Relaxed structures from a DFT study of Na on Hf's site in HfO2 (P21/c)

They can include metastable forms and reference structures, such as a clean host or a free molecule. Learned potentials proposed many of the starting structures, and made any amorphous part.

A periodic cell (Hf47NaO96, charge +2, net moment 3 μB), relaxed in HSE06:
144
Lattice="-4.2489 10.3633 -5.2169 4.2489 10.3633 5.2169 11.0918 -5.1816 -5.2374" pbc="T T T"
Na 7.289 5.273 -8.969
O 6.043 6.644 -7.811
O 6.506 3.718 -7.654
O 6.662 9.102 -7.735
O 8.511 11.284 -7.078
O 8.467 0.855 -7.039
O 3.334 6.036 -7.027
Hf 5.056 10.15 -6.772
Hf 5.091 4.981 -6.738
O 8.452 6.067 -6.685
Hf 7.292 2.366 -6.318
Hf 2.221 7.57 -6.341
Hf 7.175 7.635 -6.302
O 9.018 -1.708 -6.051
O 9.051 3.463 -6.138
O 3.882 3.494 -5.981
O 3.915 8.634 -6.023
O 8.971 8.698 -5.992
O -1.274 8.723 -5.929
O 10.88 -3.809 -5.458
O 10.845 1.255 -5.361
O 5.732 11.615 -5.368
O 5.734 1.246 -5.332
O 5.711 6.436 -5.253
O 10.885 6.437 -5.311
O 0.6 6.46 -5.341
O 0.628 11.634 -5.302
O 10.869 11.565 -5.326
O 11.027 14.141 -5.288
O 6.216 3.913 -5.081
O 1.11 9.107 -5.134
O 6.188 9.097 -5.1
O 8.11 6.793 -4.54
O 8.033 12.045 -4.468
O 8.055 1.73 -4.428
O 2.906 6.89 -4.415
O 2.932 12.083 -4.412
Hf 9.759 2.801 -4.171
Hf -0.381 7.856 -4.235
O -1.854 11.579 -4.154
Hf 9.787 -2.4 -4.142
Hf 4.65 2.787 -4.138
Hf 4.625 7.961 -4.107
Hf 9.773 8.003 -4.149
Hf -0.308 13.234 -4.059
Hf 4.656 13.177 -4.148
Hf 9.699 13.11 -4.031
Hf 6.873 0.21 -3.716
Hf 11.99 0.208 -3.721
Hf 1.793 5.366 -3.69
Hf 6.844 5.359 -3.689
Hf 11.995 5.404 -3.697
Hf 1.763 10.582 -3.696
Hf 6.854 10.563 -3.696
Hf 11.983 10.576 -3.71
Hf 6.875 15.762 -3.713
O -1.66 10.397 -3.642
O 8.587 -0.876 -3.435
O 8.597 4.298 -3.436
O 8.533 9.411 -3.384
O 3.434 9.471 -3.41
O 3.475 14.686 -3.419
O 8.553 14.658 -3.404
O 3.444 4.237 -3.331
O 10.42 1.351 -2.75
O 5.298 11.679 -2.751
O 5.303 1.327 -2.715
O 0.226 6.484 -2.739
O 5.271 6.483 -2.686
O 10.419 6.519 -2.734
O 10.398 11.618 -2.73
O 5.298 16.882 -2.731
O 0.437 9.031 -2.595
O 0.244 11.759 -2.647
O 5.79 -1.329 -2.514
O 0.657 3.83 -2.525
O 5.779 3.844 -2.475
O 10.923 3.849 -2.522
O 5.763 9.01 -2.507
O 10.9 9.028 -2.526
O 5.78 14.197 -2.527
O 0.705 14.261 -2.477
O 7.641 6.096 -1.865
O 7.636 11.262 -1.853
O 2.494 0.905 -1.796
O 7.612 0.875 -1.826
O 2.489 6.011 -1.782
O 12.727 6.066 -1.837
O 2.483 11.196 -1.792
O 2.514 16.451 -1.775
Hf 9.343 4.975 -1.551
Hf 4.237 15.329 -1.564
Hf 4.212 -0.197 -1.527
Hf 4.199 4.936 -1.483
Hf -0.923 4.97 -1.525
Hf 4.214 10.146 -1.528
Hf 9.326 10.129 -1.529
Hf -0.914 15.32 -1.498
Hf -0.842 10.214 -1.417
Hf 1.269 2.419 -1.188
Hf 11.512 2.342 -1.125
Hf 6.456 2.369 -1.095
Hf 1.315 7.537 -1.097
Hf 6.429 7.55 -1.089
Hf 11.551 7.567 -1.095
Hf 6.454 12.741 -1.103
Hf 1.362 12.756 -1.063
Hf 1.283 17.935 -1.091
O 8.157 3.474 -0.813
O 13.284 3.542 -0.812
O 3.016 8.631 -0.83
O 8.122 8.671 -0.777
O 3.07 13.821 -0.839
O 3.006 3.387 -0.654
O 4.868 6.431 -0.096
O 9.983 6.438 -0.126
O 4.883 11.629 -0.146
O 0.278 3.919 0.108
O 5.38 3.943 0.133
O 10.485 3.915 0.08
O 0.253 9.12 0.089
O 5.331 9.105 0.096
O 10.466 9.1 0.092
O 0.24 14.256 0.119
O 5.364 14.316 0.087
O 2.069 6.886 0.77
O 7.19 6.905 0.789
O 12.311 6.889 0.774
O 2.087 12.1 0.808
O 7.197 12.052 0.774
O 2.004 17.429 0.899
Hf 3.796 13.185 1.039
Hf 3.776 7.992 1.076
Hf 8.906 7.991 1.076
Hf 6.025 5.446 1.543
Hf 6.023 10.561 1.498
O 2.619 9.507 1.792
O 7.716 9.47 1.843
O 2.641 14.726 1.757
O 2.58 4.203 1.85
O 4.459 11.706 2.424
O 4.431 6.536 2.504
O 4.944 9.052 2.703
Hf 3.387 10.258 3.637

A periodic cell (Hf47NaO96, charge -3), relaxed in HSE06:
144
Lattice="-4.2489 10.3633 -5.2169 4.2489 10.3633 5.2169 11.0918 -5.1816 -5.2374" pbc="T T T"
Hf 7.712 5.368 -8.917
O 6.161 6.554 -7.952
O 6.567 3.952 -7.858
O 6.664 9.044 -7.725
O 8.483 0.733 -7.063
O 3.358 6.049 -7.033
O 8.479 6.065 -7.048
O 8.502 11.253 -7.045
Hf 5.104 4.935 -6.76
Hf 5.073 10.158 -6.761
Na 7.289 2.439 -6.324
Hf 2.192 7.55 -6.315
Hf 7.305 7.563 -6.33
O 9.057 -1.785 -6.056
O 3.881 3.45 -6.043
O 9.171 3.502 -6
O -1.188 8.633 -6.034
O 3.909 8.629 -6.036
O 9.023 8.662 -6.032
O 5.732 6.5 -5.367
O 10.866 11.639 -5.386
O 10.854 -3.948 -5.343
O 10.87 1.244 -5.34
O 0.625 6.436 -5.337
O 10.846 6.44 -5.339
O 0.613 11.617 -5.315
O 5.715 11.634 -5.346
O 5.58 1.168 -5.22
O 6.092 4.045 -5.07
O 1.109 9.112 -5.11
O 6.21 9.133 -5.124
O 2.928 6.908 -4.416
O 8.044 6.907 -4.438
O -2.185 12.103 -4.408
O 2.916 12.111 -4.392
O 8.023 12.081 -4.443
O 8.058 1.707 -4.234
Hf 4.691 2.792 -4.174
Hf 9.685 2.802 -4.196
Hf 4.655 7.988 -4.156
Hf 9.764 -2.371 -4.145
Hf -0.466 7.994 -4.129
Hf 9.762 8 -4.137
Hf -0.474 13.174 -4.126
Hf 4.652 13.167 -4.145
Hf 9.779 13.162 -4.125
Hf 11.979 0.223 -3.71
Hf 6.861 0.255 -3.725
Hf 1.763 5.387 -3.686
Hf 6.853 5.404 -3.724
Hf 11.985 5.382 -3.715
Hf 1.751 10.585 -3.692
Hf 6.884 10.58 -3.703
Hf 11.991 10.611 -3.651
Hf 6.868 15.756 -3.702
O 8.587 -0.888 -3.42
O 3.472 4.311 -3.411
O 8.58 4.348 -3.419
O -1.617 9.519 -3.435
O 3.481 9.51 -3.435
O 8.553 9.459 -3.417
O 8.502 14.617 -3.414
O 3.483 14.693 -3.438
O 10.302 11.604 -2.852
O 10.441 1.321 -2.719
O 5.294 1.35 -2.675
O 0.199 6.523 -2.723
O 5.302 6.519 -2.741
O 10.417 6.508 -2.735
O 0.218 11.734 -2.722
O 5.294 11.695 -2.736
O 5.294 16.878 -2.731
O 5.771 -1.347 -2.504
O 0.692 3.835 -2.506
O 5.792 3.848 -2.485
O 10.89 3.849 -2.513
O 0.686 9.033 -2.51
O 5.779 9.022 -2.51
O 10.895 8.999 -2.514
O 0.682 14.23 -2.49
O 5.763 14.202 -2.506
O 2.494 0.862 -1.795
O 12.729 6.029 -1.82
O 2.505 6.053 -1.806
O 7.61 6.059 -1.799
O 2.494 11.217 -1.795
O 7.591 11.22 -1.808
O 2.501 16.404 -1.811
O 7.567 0.811 -1.74
Hf 4.228 -0.211 -1.527
Hf -0.938 4.978 -1.544
Hf 4.22 4.961 -1.542
Hf 9.328 4.964 -1.547
Hf -0.894 10.135 -1.507
Hf 4.219 10.145 -1.537
Hf 9.385 10.217 -1.524
Hf -0.882 15.338 -1.511
Hf 4.218 15.329 -1.53
Hf 1.319 2.379 -1.073
Hf 6.432 2.369 -1.088
Hf 11.548 2.376 -1.108
Hf 1.312 7.566 -1.075
Hf 6.465 7.573 -1.096
Hf 11.555 7.55 -1.104
Hf 1.318 12.743 -1.077
Hf 6.439 12.735 -1.092
Hf 1.33 17.922 -1.093
O 8.155 3.449 -0.823
O 3.046 3.461 -0.806
O 13.267 3.466 -0.818
O 3.072 8.62 -0.827
O 8.172 8.661 -0.806
O 3.057 13.801 -0.835
O 4.893 6.439 -0.13
O 9.979 6.437 -0.127
O 4.861 11.608 -0.125
O 0.248 3.912 0.132
O 5.348 3.927 0.115
O 10.452 3.929 0.094
O 0.372 9.117 0.121
O 5.365 9.115 0.102
O 10.513 9.079 0.094
O 0.239 14.288 0.119
O 5.347 14.294 0.1
O 0.262 19.457 0.071
O 2.096 6.889 0.796
O 7.184 6.924 0.807
O 12.299 6.882 0.789
O 2.073 12.077 0.802
O 7.136 12.12 0.816
O 2.076 17.279 0.797
Hf 3.799 7.987 1.069
Hf 8.917 8.008 1.064
Hf 3.797 13.162 1.08
Hf 6.011 5.403 1.509
Hf 6.014 10.589 1.52
O 2.619 4.32 1.813
O 2.635 9.49 1.801
O 7.73 9.508 1.798
O 2.642 14.656 1.753
O 4.453 6.521 2.475
O 4.439 11.692 2.498
O 4.935 9.024 2.703
Hf 3.36 10.134 3.694

A periodic cell (Hf47NaO96, charge -2, net moment 1 μB), relaxed in HSE06:
144
Lattice="-4.2489 10.3633 -5.2169 4.2489 10.3633 5.2169 11.0918 -5.1816 -5.2374" pbc="T T T"
Na 7.711 5.345 -8.921
O 6.02 6.608 -7.83
O 6.549 3.735 -7.689
O 6.695 9.059 -7.733
O 8.482 0.864 -7.048
O 3.33 6.009 -7.018
O 8.483 11.255 -7.042
O 8.48 6.042 -6.856
Hf 5.132 4.979 -6.787
Hf 5.098 10.135 -6.769
Hf 7.293 2.371 -6.336
Hf 2.219 7.546 -6.329
Hf 7.285 7.526 -6.332
O 9.033 3.433 -6.063
O 8.989 -1.692 -6.035
O 3.91 3.463 -6.023
O -1.187 8.608 -6.05
O 3.922 8.624 -6.039
O 9.023 8.652 -6.032
O 10.74 -3.832 -5.456
O 10.847 1.264 -5.358
O 0.645 6.406 -5.353
O 5.737 1.256 -5.347
O 5.726 6.425 -5.284
O 10.869 6.462 -5.308
O 0.626 11.607 -5.334
O 5.73 11.622 -5.348
O 10.856 11.583 -5.343
O 6.234 3.926 -5.103
O 1.132 9.088 -5.135
O 6.205 9.118 -5.118
O 8.044 1.725 -4.413
O 2.92 6.909 -4.411
O 8.008 6.958 -4.36
O 2.925 12.083 -4.421
O 8.045 12.086 -4.429
O -2.165 12.194 -4.435
Hf 4.667 2.81 -4.153
Hf 9.759 2.807 -4.155
Hf -0.403 7.876 -4.214
Hf 4.648 13.161 -4.153
Hf 9.79 13.201 -4.152
Hf 9.814 -2.444 -4.135
Hf 4.652 7.986 -4.139
Hf 9.749 7.993 -4.14
Hf -0.51 13.162 -4.149
Hf 6.895 0.202 -3.703
Hf 11.981 0.213 -3.712
Hf 1.783 5.366 -3.685
Hf 6.865 5.406 -3.702
Hf 11.994 5.403 -3.692
Hf 1.727 10.588 -3.702
Hf 6.875 10.587 -3.718
Hf 11.982 10.571 -3.715
Hf 6.874 15.758 -3.705
O 8.606 -0.881 -3.425
O 3.502 4.324 -3.423
O 8.6 4.336 -3.449
O 3.455 9.493 -3.425
O 8.589 9.509 -3.425
O -1.252 9.559 -3.422
O 3.474 14.676 -3.436
O 8.57 14.682 -3.437
O 10.415 11.642 -2.754
O 5.315 1.329 -2.731
O 10.413 1.339 -2.745
O 0.212 6.502 -2.731
O 5.3 6.527 -2.708
O 10.401 6.514 -2.729
O 0.207 11.735 -2.687
O 5.303 11.693 -2.744
O 5.291 16.878 -2.738
O 5.795 -1.346 -2.517
O 0.675 3.838 -2.495
O 5.794 3.844 -2.505
O 10.887 3.847 -2.514
O 0.64 9.041 -2.523
O 5.778 9.029 -2.512
O 10.896 9.017 -2.516
O 0.683 14.241 -2.475
O 5.774 14.197 -2.514
O 2.511 0.849 -1.816
O 7.614 0.852 -1.806
O 7.595 6.027 -1.788
O 2.506 6.056 -1.8
O 12.709 6.053 -1.823
O 2.5 11.235 -1.817
O 7.608 11.226 -1.813
O 2.495 16.395 -1.795
Hf 4.221 -0.226 -1.534
Hf -0.899 4.941 -1.515
Hf 4.237 4.967 -1.517
Hf 9.331 4.969 -1.539
Hf 4.215 10.155 -1.546
Hf 9.338 10.152 -1.543
Hf -0.9 15.327 -1.515
Hf 4.21 15.317 -1.55
Hf -0.955 10.226 -1.443
Hf 6.434 2.371 -1.095
Hf 11.555 2.384 -1.096
Hf 1.316 7.549 -1.078
Hf 6.435 7.558 -1.09
Hf 11.559 7.559 -1.092
Hf 6.458 12.748 -1.095
Hf 1.329 12.753 -1.082
Hf 1.286 17.954 -1.089
Hf 1.336 2.335 -1.024
O 8.163 3.439 -0.835
O 3.07 3.479 -0.845
O 13.201 3.512 -0.808
O 8.156 8.632 -0.827
O 3.023 8.658 -0.816
O 3.063 13.808 -0.814
O 4.863 6.445 -0.105
O 9.973 6.438 -0.128
O 4.885 11.62 -0.136
O 0.178 19.374 -0.004
O 5.376 3.934 0.1
O 10.445 3.931 0.1
O 0.237 3.951 0.112
O 0.235 9.12 0.122
O 5.346 9.11 0.085
O 10.457 9.113 0.095
O 0.251 14.274 0.124
O 5.365 14.28 0.109
O 2.057 6.922 0.793
O 7.169 6.914 0.806
O 12.27 6.918 0.801
O 2.089 12.076 0.802
O 7.191 12.091 0.797
O 2.06 17.3 0.822
Hf 3.783 8.004 1.08
Hf 8.901 7.983 1.069
Hf 3.807 13.159 1.092
Hf 5.991 5.396 1.532
Hf 6.012 10.58 1.509
O 2.641 4.372 1.792
O 2.608 9.488 1.816
O 7.741 9.498 1.784
O 2.623 14.673 1.793
O 4.434 6.545 2.5
O 4.458 11.676 2.458
O 4.943 9.04 2.675
Hf 3.376 10.159 3.725

A periodic cell (Hf47NaO96, charge -1), relaxed in HSE06:
144
Lattice="-4.2489 10.3633 -5.2169 4.2489 10.3633 5.2169 11.0918 -5.1816 -5.2374" pbc="T T T"
Na 7.728 5.312 -8.986
O 6.033 6.587 -7.841
O 6.546 3.735 -7.697
O 6.7 9.044 -7.737
O 8.482 0.854 -7.044
O 3.33 6.009 -7.022
O 8.532 6.012 -6.962
O 8.473 11.24 -7.043
Hf 5.127 4.975 -6.79
Hf 5.11 10.128 -6.771
Hf 7.306 7.484 -6.364
Hf 7.298 2.377 -6.345
Hf 2.229 7.56 -6.336
O 9.056 3.442 -6.127
O 8.992 -1.703 -6.038
O 3.906 3.463 -6.018
O -1.235 8.62 -6.041
O 3.93 8.625 -6.042
O 9.026 8.619 -6.041
O 10.747 -3.841 -5.459
O 10.842 1.266 -5.366
O 5.743 1.255 -5.342
O 0.622 6.427 -5.338
O 5.737 6.418 -5.295
O 10.877 6.456 -5.289
O 0.667 11.645 -5.325
O 5.722 11.617 -5.348
O 10.833 11.551 -5.341
O 6.237 3.918 -5.11
O 1.164 9.062 -5.143
O 6.216 9.102 -5.124
O -1.327 9.577 -4.946
O 8.049 1.735 -4.426
O 2.925 6.895 -4.422
O 8.04 6.907 -4.413
O 2.936 12.076 -4.41
O 8.037 12.072 -4.434
O -2.166 12.208 -4.435
Hf 4.671 2.802 -4.162
Hf 9.761 2.803 -4.166
Hf -0.356 7.824 -4.184
Hf -0.511 13.169 -4.156
Hf 9.819 -2.455 -4.137
Hf 4.66 7.977 -4.147
Hf 9.744 7.995 -4.129
Hf 4.654 13.165 -4.145
Hf 9.759 13.198 -4.139
Hf 6.909 0.198 -3.704
Hf 11.974 0.211 -3.719
Hf 1.806 5.35 -3.68
Hf 6.869 5.397 -3.709
Hf 12.006 5.403 -3.671
Hf 1.734 10.581 -3.712
Hf 6.866 10.577 -3.723
Hf 11.988 10.565 -3.7
Hf 6.868 15.763 -3.705
O 8.605 4.326 -3.455
O 8.613 -0.881 -3.431
O 3.508 4.309 -3.416
O 3.431 9.467 -3.414
O 8.575 9.486 -3.418
O 3.462 14.677 -3.416
O 8.555 14.674 -3.433
O 10.411 1.34 -2.755
O 10.414 11.642 -2.753
O 5.309 1.323 -2.718
O 0.233 6.487 -2.719
O 5.306 6.522 -2.715
O 10.405 6.522 -2.724
O 0.159 11.684 -2.704
O 5.295 11.687 -2.743
O 5.285 16.886 -2.726
O 0.395 9.043 -2.586
O 5.797 -1.327 -2.512
O 0.677 3.828 -2.497
O 5.803 3.84 -2.51
O 10.886 3.848 -2.518
O 5.766 9.028 -2.515
O 10.897 9.026 -2.51
O 0.681 14.22 -2.477
O 5.765 14.199 -2.512
O 2.527 0.883 -1.846
O 7.624 0.861 -1.813
O 7.61 6.046 -1.809
O 2.515 6.063 -1.801
O 12.706 6.05 -1.813
O 2.465 11.214 -1.817
O 7.611 11.232 -1.828
O 2.504 16.457 -1.788
Hf 4.21 15.322 -1.551
Hf 4.252 -0.135 -1.515
Hf -0.9 4.929 -1.51
Hf 4.246 4.97 -1.516
Hf 9.339 4.976 -1.541
Hf 4.211 10.153 -1.545
Hf 9.336 10.157 -1.539
Hf -0.928 15.293 -1.524
Hf -0.89 10.266 -1.387
Hf 6.462 2.389 -1.094
Hf 11.547 2.38 -1.099
Hf 1.302 7.554 -1.087
Hf 6.439 7.558 -1.092
Hf 11.554 7.562 -1.083
Hf 6.458 12.742 -1.099
Hf 1.34 12.762 -1.076
Hf 1.157 17.887 -1.094
Hf 1.337 2.339 -1.024
O 3.076 3.485 -0.842
O 8.167 3.459 -0.819
O 13.185 3.505 -0.812
O 2.998 8.668 -0.819
O 8.142 8.656 -0.804
O 3.056 13.818 -0.814
O 9.97 6.439 -0.122
O 4.862 6.455 -0.105
O 4.878 11.626 -0.141
O 0.139 19.344 -0.013
O 0.236 3.95 0.108
O 10.448 3.929 0.101
O 5.386 3.953 0.099
O 0.25 9.124 0.122
O 5.33 9.112 0.081
O 10.455 9.111 0.1
O 0.247 14.261 0.131
O 5.362 14.29 0.103
O 2.046 6.921 0.777
O 7.174 6.901 0.795
O 12.271 6.917 0.805
O 2.09 12.083 0.806
O 7.199 12.067 0.78
O 2.046 17.352 0.848
Hf 3.77 8.001 1.066
Hf 8.897 7.995 1.08
Hf 3.815 13.154 1.094
Hf 5.994 5.403 1.527
Hf 6.013 10.573 1.51
O 2.637 4.371 1.787
O 2.608 9.487 1.817
O 7.718 9.464 1.842
O 2.632 14.683 1.787
O 4.404 6.518 2.499
O 4.458 11.661 2.455
O 4.933 9.01 2.682
Hf 3.367 10.156 3.726

A periodic cell (Hf47NaO96, charge +1, net moment 2 μB), relaxed in HSE06:
144
Lattice="-4.2489 10.3633 -5.2169 4.2489 10.3633 5.2169 11.0918 -5.1816 -5.2374" pbc="T T T"
Na 7.327 5.289 -8.941
O 6.04 6.649 -7.806
O 6.502 3.73 -7.663
O 6.66 9.101 -7.734
O 8.502 11.269 -7.088
O 8.467 0.858 -7.041
O 3.331 6.034 -7.029
Hf 5.09 4.974 -6.755
Hf 5.066 10.169 -6.771
O 8.463 6.079 -6.697
Hf 7.279 2.373 -6.342
Hf 2.228 7.571 -6.346
Hf 7.175 7.637 -6.303
O 9.047 3.47 -6.146
O 9.01 -1.7 -6.044
O 3.874 3.494 -5.986
O 3.922 8.64 -6.027
O 8.974 8.697 -5.994
O -1.225 8.699 -5.946
O 10.852 -3.816 -5.44
O 10.842 1.256 -5.368
O 5.718 11.62 -5.354
O 5.728 1.254 -5.346
O 5.711 6.439 -5.256
O 10.888 6.436 -5.308
O 0.616 6.456 -5.342
O 0.627 11.632 -5.307
O 10.876 11.569 -5.338
O 6.207 3.914 -5.088
O 1.131 9.111 -5.132
O 6.194 9.101 -5.101
O 8.112 6.789 -4.547
O 8.049 12.037 -4.465
O 8.047 1.734 -4.441
O 2.912 6.89 -4.416
O 2.926 12.083 -4.416
Hf 9.751 2.804 -4.173
Hf -0.366 7.853 -4.238
Hf 9.777 8.004 -4.152
O -1.833 11.557 -4.164
Hf 9.783 -2.405 -4.141
Hf 4.646 2.785 -4.145
Hf 4.629 7.966 -4.11
Hf -0.312 13.235 -4.063
Hf 4.655 13.175 -4.149
Hf 9.747 13.173 -4.147
Hf 6.879 0.213 -3.726
Hf 11.981 0.21 -3.72
Hf 1.794 5.362 -3.693
Hf 6.833 5.36 -3.694
Hf 12.007 5.398 -3.674
Hf 1.765 10.584 -3.697
Hf 6.864 10.584 -3.707
Hf 11.981 10.584 -3.713
Hf 6.872 15.76 -3.719
O -1.62 10.383 -3.642
O 8.589 -0.868 -3.435
O 8.572 4.293 -3.441
O 8.532 9.409 -3.39
O 3.435 9.471 -3.409
O 3.468 14.681 -3.415
O 8.564 14.682 -3.425
O 3.445 4.238 -3.335
O 10.413 1.351 -2.765
O 10.404 11.636 -2.757
O 5.304 1.327 -2.725
O 0.233 6.479 -2.74
O 5.265 6.483 -2.688
O 10.416 6.521 -2.737
O 5.294 11.682 -2.744
O 5.296 16.885 -2.735
O 0.446 9.028 -2.591
O 0.251 11.763 -2.647
O 5.794 -1.328 -2.519
O 0.658 3.823 -2.517
O 5.772 3.844 -2.477
O 10.882 3.858 -2.537
O 5.76 9.008 -2.508
O 10.901 9.028 -2.53
O 5.779 14.197 -2.524
O 0.702 14.261 -2.478
O 7.636 6.103 -1.875
O 2.494 0.894 -1.79
O 7.611 0.879 -1.83
O 2.491 6.011 -1.785
O 12.733 6.066 -1.826
O 2.488 11.199 -1.793
O 7.625 11.255 -1.846
O 2.516 16.448 -1.777
Hf 9.332 4.975 -1.555
Hf 4.227 15.331 -1.563
Hf 4.219 -0.199 -1.533
Hf 4.192 4.93 -1.48
Hf -0.926 4.965 -1.525
Hf 4.217 10.144 -1.528
Hf 9.329 10.14 -1.545
Hf -0.917 15.328 -1.505
Hf -0.836 10.213 -1.414
Hf 1.241 2.388 -1.183
Hf 6.452 2.37 -1.099
Hf 11.543 2.382 -1.115
Hf 1.314 7.535 -1.096
Hf 6.429 7.554 -1.092
Hf 11.556 7.56 -1.102
Hf 6.448 12.739 -1.101
Hf 1.363 12.756 -1.06
Hf 1.279 17.979 -1.06
O 8.137 3.481 -0.814
O 13.171 3.517 -0.806
O 3.011 8.636 -0.825
O 8.125 8.674 -0.785
O 3.07 13.817 -0.83
O 2.996 3.377 -0.66
O 4.869 6.43 -0.099
O 9.979 6.444 -0.134
O 4.878 11.624 -0.139
O 0.121 19.356 -0.004
O 0.271 3.915 0.109
O 5.374 3.944 0.133
O 10.445 3.927 0.086
O 0.254 9.117 0.09
O 5.329 9.104 0.096
O 10.463 9.111 0.085
O 0.241 14.258 0.117
O 5.36 14.309 0.095
O 2.071 6.875 0.762
O 7.192 6.906 0.783
O 12.294 6.905 0.782
O 2.089 12.087 0.806
O 7.188 12.055 0.78
O 2.046 17.393 0.898
Hf 3.776 7.986 1.079
Hf 8.908 7.997 1.068
Hf 3.796 13.171 1.057
Hf 6.006 10.563 1.51
Hf 6.026 5.454 1.555
O 2.576 4.197 1.846
O 2.606 9.471 1.823
O 7.714 9.474 1.837
O 2.633 14.707 1.77
O 4.448 11.69 2.443
O 4.428 6.537 2.504
O 4.936 9.043 2.693
Hf 3.364 10.138 3.723

A periodic cell (Hf47NaO96, net moment 1 μB), relaxed in HSE06:
144
Lattice="-4.2489 10.3633 -5.2169 4.2489 10.3633 5.2169 11.0918 -5.1816 -5.2374" pbc="T T T"
Na 7.417 5.305 -8.872
O 5.986 6.619 -7.805
O 6.501 3.722 -7.654
O 6.698 9.05 -7.723
O 8.504 11.249 -7.061
O 8.471 0.851 -7.025
O 3.312 6.01 -7.011
O 8.521 6.078 -6.987
Hf 5.109 10.128 -6.758
Hf 5.092 4.97 -6.749
Hf 7.284 2.374 -6.325
Hf 7.29 7.51 -6.321
Hf 2.23 7.561 -6.332
O 9.03 3.472 -6.11
O 9.015 -1.711 -6.038
O 3.881 3.478 -5.98
O -1.195 8.643 -5.993
O 3.921 8.628 -6.026
O 9.012 8.659 -5.994
O 10.838 -3.83 -5.434
O 10.84 1.247 -5.358
O 5.735 1.254 -5.334
O 0.622 6.441 -5.327
O 5.727 6.415 -5.265
O 10.863 6.439 -5.286
O 0.656 11.642 -5.326
O 5.724 11.614 -5.344
O 10.877 11.567 -5.326
O 6.219 3.913 -5.075
O 1.133 9.104 -5.128
O 6.205 9.1 -5.106
O 8.052 1.731 -4.419
O 2.923 6.889 -4.413
O 8.036 6.895 -4.394
O -1.887 11.794 -4.391
O 2.921 12.084 -4.395
O 8.045 12.052 -4.444
Hf 9.759 2.805 -4.157
Hf -0.367 7.846 -4.234
O -1.596 10.541 -4.201
Hf 9.797 -2.433 -4.12
Hf 4.66 2.79 -4.135
Hf 4.656 7.971 -4.127
Hf 9.739 7.993 -4.119
Hf 4.654 13.162 -4.139
Hf 9.755 13.178 -4.134
Hf -0.3 13.257 -4.088
Hf 6.902 0.203 -3.707
Hf 11.987 0.193 -3.705
Hf 1.799 5.367 -3.679
Hf 6.857 5.389 -3.68
Hf 11.999 5.389 -3.665
Hf 1.739 10.581 -3.694
Hf 6.864 10.574 -3.708
Hf 11.977 10.576 -3.7
Hf 6.869 15.754 -3.704
O 8.613 -0.881 -3.425
O 8.593 4.313 -3.433
O 3.423 9.462 -3.405
O 8.566 9.476 -3.394
O 3.479 14.691 -3.417
O 8.556 14.673 -3.421
O 3.461 4.261 -3.348
O 10.426 1.332 -2.752
O 5.322 1.316 -2.724
O 0.234 6.489 -2.729
O 5.278 6.499 -2.687
O 10.413 6.512 -2.712
O 10.409 11.636 -2.743
O 5.288 11.676 -2.735
O 0.21 11.76 -2.666
O 5.286 16.882 -2.721
O 0.354 9.058 -2.608
O 5.798 -1.337 -2.51
O 0.666 3.82 -2.499
O 5.773 3.832 -2.472
O 10.888 3.844 -2.517
O 5.762 9.013 -2.504
O 10.903 9.024 -2.511
O 5.774 14.188 -2.51
O 0.716 14.256 -2.469
O 2.508 0.891 -1.806
O 7.631 0.853 -1.811
O 2.496 6.037 -1.783
O 7.603 6.039 -1.786
O 12.729 6.055 -1.812
O 2.462 11.191 -1.789
O 7.612 11.241 -1.821
O 2.504 16.421 -1.752
Hf 4.227 -0.204 -1.53
Hf 4.207 4.948 -1.488
Hf -0.921 4.952 -1.511
Hf 9.334 4.968 -1.53
Hf 4.205 10.142 -1.531
Hf 9.333 10.15 -1.532
Hf -0.904 15.316 -1.49
Hf 4.223 15.32 -1.548
Hf -0.924 10.273 -1.408
Hf 1.262 2.371 -1.148
Hf 6.47 2.356 -1.104
Hf 11.55 2.372 -1.1
Hf 1.291 7.551 -1.08
Hf 6.432 7.554 -1.083
Hf 11.558 7.556 -1.087
Hf 6.45 12.735 -1.088
Hf 1.344 12.752 -1.05
Hf 1.276 17.976 -1.055
O 8.164 3.446 -0.813
O 13.184 3.505 -0.802
O 2.995 8.645 -0.813
O 8.144 8.65 -0.799
O 3.068 13.797 -0.826
O 3.019 3.43 -0.694
O 4.866 6.439 -0.091
O 9.974 6.44 -0.115
O 4.873 11.619 -0.129
O 0.133 19.36 0.013
O 0.28 3.904 0.122
O 10.449 3.924 0.102
O 5.4 3.96 0.13
O 0.246 9.11 0.114
O 5.324 9.105 0.096
O 10.468 9.11 0.1
O 0.251 14.259 0.132
O 5.354 14.302 0.11
O 2.061 6.881 0.773
O 7.176 6.936 0.818
O 12.284 6.904 0.798
O 2.082 12.082 0.817
O 7.185 12.067 0.796
O 2.037 17.409 0.917
Hf 3.771 7.986 1.084
Hf 8.913 7.995 1.08
Hf 3.796 13.164 1.071
Hf 6.009 10.566 1.512
Hf 6.031 5.455 1.563
O 2.607 4.228 1.84
O 2.608 9.475 1.831
O 7.731 9.492 1.821
O 2.641 14.71 1.775
O 4.43 6.539 2.515
O 4.455 11.69 2.459
O 4.941 9.043 2.699
Hf 3.367 10.138 3.738
